Relaxed structures from a DFT study of BBB adsorbed on Al/Rh-terminated RhAl(110)

They can include metastable forms and reference structures, such as a clean host or a free molecule. Learned potentials proposed many of the starting structures, and made any amorphous part.

A slab (Al32B3Rh32), relaxed in rev-vdW-DF2 with the first 32 atoms held:
67
Lattice="10.3569 0 0 -3.4523 9.7646 0 0 0 22.5" pbc="T T F"
Rh 0.863 1.221 6
Al 3.452 1.221 6
Rh 6.042 1.221 6
Al 8.631 1.221 6
Al 0 3.662 6
Rh 2.589 3.662 6
Al 5.178 3.662 6
Rh 7.768 3.662 6
Rh -0.863 6.103 6
Al 1.726 6.103 6
Rh 4.315 6.103 6
Al 6.905 6.103 6
Al -1.726 8.544 6
Rh 0.863 8.544 6
Al 3.452 8.544 6
Rh 6.042 8.544 6
Al 0 0 8.114
Rh 2.589 0 8.114
Al 5.178 0 8.114
Rh 7.768 0 8.114
Rh -0.863 2.441 8.114
Al 1.726 2.441 8.114
Rh 4.315 2.441 8.114
Al 6.905 2.441 8.114
Al -1.726 4.882 8.114
Rh 0.863 4.882 8.114
Al 3.452 4.882 8.114
Rh 6.042 4.882 8.114
Rh -2.589 7.324 8.114
Al 0 7.324 8.114
Rh 2.589 7.324 8.114
Al 5.179 7.324 8.114
Rh 0.857 1.221 10.187
Al 3.45 1.225 10.248
Rh 6.057 1.223 10.203
Al 8.636 1.24 10.224
Al -0.012 3.65 10.248
Rh 2.581 3.671 10.195
Al 5.168 3.656 10.244
Rh 7.749 3.673 10.193
Rh -0.858 6.098 10.178
Al 1.707 6.087 10.216
Rh 4.314 6.109 10.236
Rh 0.875 8.536 10.203
Al 3.442 8.55 10.244
Al -1.723 8.552 10.231
Rh 6.021 8.562 10.202
Al 6.915 6.101 10.251
Rh 2.568 0.008 12.249
Rh 0.834 4.886 12.245
Rh -2.527 7.334 12.232
Rh 9.455 2.406 12.251
Rh 4.294 2.463 12.251
Rh 6.073 4.829 12.348
Rh 2.506 7.347 12.315
Al 1.691 2.429 12.435
Al -1.721 4.867 12.431
Al 5.363 7.397 12.377
Rh 4.226 9.731 12.356
Al 10.35 0.005 12.492
Al 5.104 0.056 12.47
Al 6.891 2.418 12.475
Al 3.356 4.866 12.481
Al -0.021 7.349 12.451
B 3.731 8.362 13.738
B 5.007 5.678 13.775
B 3.867 6.764 13.996

A slab (Al32B3Rh32), relaxed in rev-vdW-DF2 with the first 32 atoms held:
67
Lattice="10.3569 0 0 -3.4523 9.7646 0 0 0 22.5" pbc="T T F"
Rh 0.863 1.221 6
Al 3.452 1.221 6
Rh 6.042 1.221 6
Al 8.631 1.221 6
Al 0 3.662 6
Rh 2.589 3.662 6
Al 5.178 3.662 6
Rh 7.768 3.662 6
Rh -0.863 6.103 6
Al 1.726 6.103 6
Rh 4.315 6.103 6
Al 6.905 6.103 6
Al -1.726 8.544 6
Rh 0.863 8.544 6
Al 3.452 8.544 6
Rh 6.042 8.544 6
Al 0 0 8.114
Rh 2.589 0 8.114
Al 5.178 0 8.114
Rh 7.768 0 8.114
Rh -0.863 2.441 8.114
Al 1.726 2.441 8.114
Rh 4.315 2.441 8.114
Al 6.905 2.441 8.114
Al -1.726 4.882 8.114
Rh 0.863 4.882 8.114
Al 3.452 4.882 8.114
Rh 6.042 4.882 8.114
Rh -2.589 7.324 8.114
Al 0 7.324 8.114
Rh 2.589 7.324 8.114
Al 5.179 7.324 8.114
Rh 0.871 1.215 10.193
Rh 6.007 1.228 10.2
Al 8.633 1.224 10.239
Rh 2.608 3.632 10.2
Al 5.153 3.626 10.219
Al -0.003 3.659 10.239
Rh 7.731 3.688 10.2
Rh -0.882 6.133 10.2
Al 1.729 6.106 10.239
Rh 4.352 6.077 10.2
Al 6.93 6.139 10.219
Rh 0.855 8.55 10.193
Al 3.45 8.54 10.239
Rh 6.076 8.537 10.2
Al 3.438 1.2 10.26
Al -1.712 8.564 10.261
Rh 7.768 0 12.226
Rh -0.855 2.436 12.245
Rh 0.863 4.882 12.226
Rh 2.581 7.329 12.245
Rh 2.589 0 12.283
Rh 6.042 4.882 12.287
Al 6.965 2.372 12.44
Rh 4.382 2.535 12.402
Al -1.641 4.849 12.442
Al 3.366 4.916 12.441
Rh 7.701 7.23 12.403
Al 5.118 7.393 12.441
Al 5.184 0.014 12.477
Al 1.737 2.452 12.477
Al -0.011 7.314 12.477
Al 6.899 9.751 12.476
B 5.167 3.646 13.883
B 6.917 6.119 13.883
B 6.041 4.883 14.448

A slab (Al32B3Rh32), relaxed in rev-vdW-DF2 with the first 32 atoms held:
67
Lattice="10.3569 0 0 -3.4523 9.7646 0 0 0 22.5" pbc="T T F"
Rh 0.863 1.221 6
Al 3.452 1.221 6
Rh 6.042 1.221 6
Al 8.631 1.221 6
Al 0 3.662 6
Rh 2.589 3.662 6
Al 5.178 3.662 6
Rh 7.768 3.662 6
Rh -0.863 6.103 6
Al 1.726 6.103 6
Rh 4.315 6.103 6
Al 6.905 6.103 6
Al -1.726 8.544 6
Rh 0.863 8.544 6
Al 3.452 8.544 6
Rh 6.042 8.544 6
Al 0 0 8.114
Rh 2.589 0 8.114
Al 5.178 0 8.114
Rh 7.768 0 8.114
Rh -0.863 2.441 8.114
Al 1.726 2.441 8.114
Rh 4.315 2.441 8.114
Al 6.905 2.441 8.114
Al -1.726 4.882 8.114
Rh 0.863 4.882 8.114
Al 3.452 4.882 8.114
Rh 6.042 4.882 8.114
Rh -2.589 7.324 8.114
Al 0 7.324 8.114
Rh 2.589 7.324 8.114
Al 5.179 7.324 8.114
Rh 0.884 1.189 10.201
Al 3.43 1.183 10.219
Rh 6.008 1.245 10.2
Al 8.631 1.216 10.239
Rh 2.628 3.634 10.2
Al 0.006 3.664 10.239
Al 5.207 3.695 10.219
Rh 7.752 3.689 10.2
Rh -0.87 6.108 10.193
Al 1.726 6.097 10.239
Rh 4.352 6.093 10.201
Al 3.457 8.545 10.239
Rh 6.051 8.537 10.194
Rh 0.832 8.55 10.2
Al 6.921 6.121 10.261
Al -1.738 8.522 10.261
Rh -0.859 2.44 12.227
Rh 0.857 4.887 12.244
Rh 2.592 7.321 12.227
Rh 4.325 9.758 12.245
Rh 4.317 2.44 12.287
Rh -2.587 7.322 12.283
Rh 2.659 0.091 12.402
Al 6.994 2.405 12.441
Al 1.647 2.472 12.44
Rh 5.979 4.786 12.403
Al 3.397 4.947 12.44
Al 1.79 9.692 12.441
Al 0.014 0.008 12.477
Al 8.623 4.87 12.475
Al 0.009 7.335 12.475
Al 5.176 7.308 12.477
B 3.452 1.195 13.883
B 5.203 3.67 13.883
B 4.33 2.43 14.447

A slab (Al32B3Rh32), relaxed in rev-vdW-DF2 with the first 32 atoms held:
67
Lattice="10.3569 0 0 -3.4523 9.7646 0 0 0 22.5" pbc="T T F"
Rh 0.863 1.221 6
Al 3.452 1.221 6
Rh 6.042 1.221 6
Al 8.631 1.221 6
Al 0 3.662 6
Rh 2.589 3.662 6
Al 5.178 3.662 6
Rh 7.768 3.662 6
Rh -0.863 6.103 6
Al 1.726 6.103 6
Rh 4.315 6.103 6
Al 6.905 6.103 6
Al -1.726 8.544 6
Rh 0.863 8.544 6
Al 3.452 8.544 6
Rh 6.042 8.544 6
Al 0 0 8.114
Rh 2.589 0 8.114
Al 5.178 0 8.114
Rh 7.768 0 8.114
Rh -0.863 2.441 8.114
Al 1.726 2.441 8.114
Rh 4.315 2.441 8.114
Al 6.905 2.441 8.114
Al -1.726 4.882 8.114
Rh 0.863 4.882 8.114
Al 3.452 4.882 8.114
Rh 6.042 4.882 8.114
Rh -2.589 7.324 8.114
Al 0 7.324 8.114
Rh 2.589 7.324 8.114
Al 5.179 7.324 8.114
Rh 0.829 1.228 10.2
Al 3.454 1.224 10.239
Rh 6.05 1.215 10.194
Al -0.026 3.626 10.219
Rh 7.786 3.632 10.2
Rh 2.552 3.688 10.2
Al 5.176 3.659 10.239
Rh -0.827 6.077 10.2
Al 1.752 6.139 10.219
Rh 4.297 6.133 10.2
Al 6.907 6.106 10.239
Al -1.728 8.54 10.239
Rh 0.898 8.537 10.2
Rh 6.034 8.55 10.194
Al 8.617 1.2 10.261
Al 3.467 8.564 10.261
Rh 2.589 0 12.226
Rh 4.323 2.436 12.245
Rh 6.042 4.882 12.226
Rh 7.76 7.329 12.245
Rh 7.768 0 12.284
Rh 0.863 4.882 12.287
Al 1.786 2.372 12.441
Rh -0.796 2.535 12.402
Al 3.537 4.849 12.441
Al 8.546 4.916 12.441
Rh 2.523 7.23 12.402
Al -0.06 7.393 12.441
Al 0.006 0.014 12.477
Al 6.916 2.451 12.477
Al 5.168 7.313 12.477
Al 1.72 9.751 12.477
B -0.011 3.645 13.883
B 1.738 6.119 13.883
B 0.864 4.882 14.448
